Relaxed surfaces of Rh3O6K (Cmcm)

Miller indices refer to the conventional cell with roughly a = 9.2 Å, b = 5.3 Å, c = 12.3 Å. A slab's termination, or an adsorbate's site, needn't be the most stable one. Unless it was free, the lattice is the bulk crystal's, which may come from another functional.

A (001) slab (2 K, 12 O and 6 Rh atoms), relaxed in RPBE with the first 7 atoms held:
20
Lattice="5.386 0 0 -2.6849 4.669 0 0 0 26.2989" pbc="T T F"
Rh 0 0 11.034
Rh 2.708 1.549 11.034
Rh -0.007 3.12 11.034
O 1.791 0.01 12.011
O -0.884 1.558 12.011
O 1.797 3.106 11.978
K 0.904 1.562 14.287
K 1.792 3.097 8.191
O 3.588 0.003 10.018
O 0.898 1.551 10.044
O -1.786 3.112 10.018
O 1.794 0.01 16.561
O -0.886 1.561 16.561
O 1.8 3.111 16.561
Rh 2.703 1.56 17.551
Rh 0.005 3.121 17.551
Rh 2.7 4.668 17.551
O 0.902 1.559 18.448
O 3.592 0.003 18.466
O -1.789 3.115 18.466

A (001) slab with O added as an adsorbate (2 K, 13 O and 6 Rh atoms), relaxed in RPBE with the first 13 atoms held:
21
Lattice="5.386 0 0 -2.6849 4.669 0 0 0 26.2989" pbc="T T F"
O 3.592 0.003 6.583
O 0.902 1.559 6.601
O -1.789 3.115 6.583
Rh 2.703 1.56 7.498
Rh 0.005 3.121 7.498
Rh 2.7 4.668 7.498
O 1.794 0.01 8.488
O -0.886 1.561 8.488
O 1.8 3.111 8.487
K 0.904 1.562 10.761
O 1.791 0.01 13.037
O -0.884 1.558 13.037
O 1.797 3.106 13.071
Rh 2.702 1.556 14.015
Rh -0.005 3.111 14.036
Rh -2.677 4.668 14.035
O 0.905 1.554 14.968
O 3.595 3.108 14.986
O 3.59 0.001 15.127
O 3.578 0.024 16.566
K 2.219 2.367 17.134

A (001) slab with O2H added as an adsorbate (1 H, 2 K, 14 O and 6 Rh atoms), relaxed in RPBE with the first 13 atoms held:
23
Lattice="5.386 0 0 -2.6849 4.669 0 0 0 26.2989" pbc="T T F"
O 3.592 0.003 6.583
O 0.902 1.559 6.601
O -1.789 3.115 6.583
Rh 2.703 1.56 7.498
Rh 0.005 3.121 7.498
Rh 2.7 4.668 7.498
O 1.794 0.01 8.488
O -0.886 1.561 8.488
O 1.8 3.111 8.487
K 0.904 1.562 10.761
O 1.791 0.01 13.037
O -0.884 1.558 13.037
O 1.797 3.106 13.071
Rh 5.381 0.002 14.019
Rh 2.704 1.547 14.017
Rh 0.002 3.121 14.02
O 0.9 1.559 14.93
O 3.592 3.111 15.003
O 0.908 4.667 15.005
H 3.447 2.933 16.635
O 3.277 2.686 17.604
K 0.922 4.525 17.85
O -1.735 3.841 18.346

A (001) slab with O2H added as an adsorbate (1 H, 2 K, 14 O and 6 Rh atoms), relaxed in RPBE with the first 13 atoms held:
23
Lattice="5.386 0 0 -2.6849 4.669 0 0 0 26.2989" pbc="T T F"
O 3.592 0.003 6.583
O 0.902 1.559 6.601
O -1.789 3.115 6.583
Rh 2.703 1.56 7.498
Rh 0.005 3.121 7.498
Rh 2.7 4.668 7.498
O 1.794 0.01 8.488
O -0.886 1.561 8.488
O 1.8 3.111 8.487
K 0.904 1.562 10.761
O 1.791 0.01 13.037
O -0.884 1.558 13.037
O 1.797 3.106 13.071
Rh 0.001 0.002 14.02
Rh 2.701 1.553 14.017
Rh 0.001 3.115 14.018
O 3.596 3.111 14.944
O 0.901 1.557 14.98
O 0.906 4.668 15.012
H 3.504 0.205 16.636
O 3.407 0.48 17.609
K 0.768 1.581 17.858
O 1.523 4.223 18.333

A (001) slab (2 K, 12 O and 6 Rh atoms), relaxed in RPBE with the first 13 atoms held:
20
Lattice="5.386 0 0 -2.6849 4.669 0 0 0 26.2989" pbc="T T F"
O 3.592 0.003 6.583
O 0.902 1.559 6.601
O -1.789 3.115 6.583
Rh 2.703 1.56 7.498
Rh 0.005 3.121 7.498
Rh 2.7 4.668 7.498
O 1.794 0.01 8.488
O -0.886 1.561 8.488
O 1.8 3.111 8.487
K 0.904 1.562 10.761
O 1.791 0.01 13.037
O -0.884 1.558 13.037
O 1.797 3.106 13.071
Rh 0.001 0.002 14.008
Rh 2.705 1.551 14.008
Rh -0.005 3.118 14.008
O 3.587 0.005 15.021
O 0.897 1.551 15.003
O -1.785 3.112 15.022
K 1.789 3.104 16.849
